Relaxed surfaces of Cu2CdSnSe4 (I-42m)

Miller indices refer to the conventional cell with roughly a = 5.8 Å, c = 11.4 Å. A slab's termination, or an adsorbate's site, needn't be the most stable one. Unless it was free, the lattice is the bulk crystal's, which may come from another functional.

A (001) slab (3 Cd, 6 Cu, 12 Se and 3 Sn atoms), relaxed in r2SCAN with the first 12 atoms held:
24
Lattice="5.8526 0 0 0 5.8526 0 0 0 30.3251" pbc="T T F"
Se 4.424 1.429 11.667
Se 1.429 4.424 11.667
Cu 2.926 0 12.924
Cu 0 2.926 12.924
Se 1.497 1.497 14.18
Se 4.355 4.355 14.18
Cd 0 0 15.791
Sn 2.926 2.926 15.791
Se 4.355 1.497 17.401
Se 1.497 4.355 17.401
Cu 2.926 0 18.658
Cu 0 2.926 18.658
Cu 2.926 0 7.516
Cu 0 2.926 7.516
Se 1.607 1.607 8.219
Se 4.245 4.245 8.219
Sn 0 0 9.921
Cd 2.926 2.926 10.174
Se 1.425 1.425 19.875
Se 4.428 4.428 19.875
Sn 0 0 21.552
Cd 2.926 2.926 21.582
Se 4.445 1.408 23.06
Se 1.408 4.445 23.06
